Relaxed surfaces of Y2Ta3Si4 (Pnma)

Miller indices refer to the conventional cell with roughly a = 6.9 Å, b = 13.3 Å, c = 7.0 Å. A slab's termination, or an adsorbate's site, needn't be the most stable one. Unless it was free, the lattice is the bulk crystal's, which may come from another functional.

A (010) slab (16 Si, 12 Ta and 8 Y atoms), relaxed in RPBE:
36
Lattice="6.9021 0 0 0 7.105 0 0 0 27.6122" pbc="T T F"
Si 4.467 0.307 7.693
Si 1.016 3.246 7.693
Y 3.387 4.736 8.312
Y 6.838 5.922 8.312
Ta 2.371 1.311 8.802
Ta 5.822 2.242 8.802
Si 0.286 0.841 10.449
Si 3.737 2.712 10.449
Si 5.488 4.463 10.401
Si 2.037 6.194 10.401
Ta 4.565 0.081 10.491
Ta 1.114 3.472 10.491
Ta 2.335 1.257 12.111
Ta 5.786 2.296 12.111
Y 3.43 4.775 12.506
Y 6.881 5.882 12.506
Si 4.574 0.26 13.255
Si 1.123 3.293 13.255
Si 5.779 3.812 14.357
Si 2.328 6.845 14.357
Y 0.021 1.223 15.106
Y 3.472 2.33 15.106
Ta 1.116 4.809 15.501
Ta 4.567 5.848 15.501
Ta 5.788 3.633 17.121
Ta 2.337 7.024 17.121
Si 4.865 0.911 17.211
Si 1.414 2.642 17.211
Si 3.165 4.393 17.163
Si 6.616 6.264 17.163
Ta 1.08 4.863 18.81
Ta 4.531 5.794 18.81
Y 0.064 1.184 19.3
Y 3.515 2.369 19.3
Si 5.886 3.859 19.919
Si 2.435 6.798 19.919

A (010) slab with O added as an adsorbate (1 O, 16 Si, 12 Ta and 8 Y atoms), relaxed in RPBE with the first 18 atoms held:
37
Lattice="6.9021 0 0 0 7.105 0 0 0 27.6122" pbc="T T F"
Si 4.467 0.307 6.443
Si 1.016 3.246 6.443
Y 3.387 4.736 7.062
Y 6.838 5.922 7.062
Ta 2.371 1.311 7.552
Ta 5.822 2.242 7.552
Ta 4.565 0.081 9.241
Si 0.286 0.841 9.199
Si 3.737 2.712 9.199
Ta 1.114 3.472 9.241
Si 5.488 4.463 9.151
Si 2.037 6.194 9.151
Ta 2.335 1.257 10.861
Ta 5.786 2.296 10.861
Y 3.43 4.775 11.256
Y 6.881 5.882 11.256
Si 4.574 0.26 12.005
Si 1.123 3.293 12.005
Si 5.786 3.817 13.109
Si 2.326 6.833 13.111
Y 0.035 1.218 13.836
Y 3.451 2.357 13.813
Ta 1.12 4.79 14.272
Ta 4.557 5.844 14.276
Si 4.854 0.947 15.84
Ta 5.777 3.618 15.87
Si 6.597 6.273 15.928
Ta 2.338 7.044 15.887
Si 1.427 2.618 15.954
Si 3.187 4.418 15.98
Ta 1.051 4.789 17.552
Ta 4.56 6.076 17.752
Y 6.875 1.278 18.079
Y 3.564 2.225 18.103
Si 5.823 3.951 18.637
Si 2.177 6.744 18.647
O 5.086 0.382 18.948

A (010) slab with O added as an adsorbate (1 O, 16 Si, 12 Ta and 8 Y atoms), relaxed in RPBE with the first 18 atoms held:
37
Lattice="6.9021 0 0 0 7.105 0 0 0 27.6122" pbc="T T F"
Si 4.467 0.307 6.443
Si 1.016 3.246 6.443
Y 3.387 4.736 7.062
Y 6.838 5.922 7.062
Ta 2.371 1.311 7.552
Ta 5.822 2.242 7.552
Ta 4.565 0.081 9.241
Si 0.286 0.841 9.199
Si 3.737 2.712 9.199
Ta 1.114 3.472 9.241
Si 5.488 4.463 9.151
Si 2.037 6.194 9.151
Ta 2.335 1.257 10.861
Ta 5.786 2.296 10.861
Y 3.43 4.775 11.256
Y 6.881 5.882 11.256
Si 4.574 0.26 12.005
Si 1.123 3.293 12.005
Si 5.774 3.809 13.105
Si 2.324 6.842 13.106
Y 3.468 2.322 13.849
Y 0.024 1.222 13.867
Ta 4.585 5.858 14.246
Ta 1.112 4.817 14.25
Ta 5.775 3.645 15.858
Si 3.165 4.363 15.881
Si 6.611 6.263 15.944
Ta 2.322 7.017 15.868
Si 4.855 0.923 15.968
Si 1.406 2.637 15.986
Ta 4.465 5.791 17.535
Ta 1.149 4.879 17.565
Y 3.592 2.358 18.12
Y 6.899 1.233 18.152
Si 5.918 4 18.684
Si 2.415 6.826 18.684
O 5.478 2.484 19.394
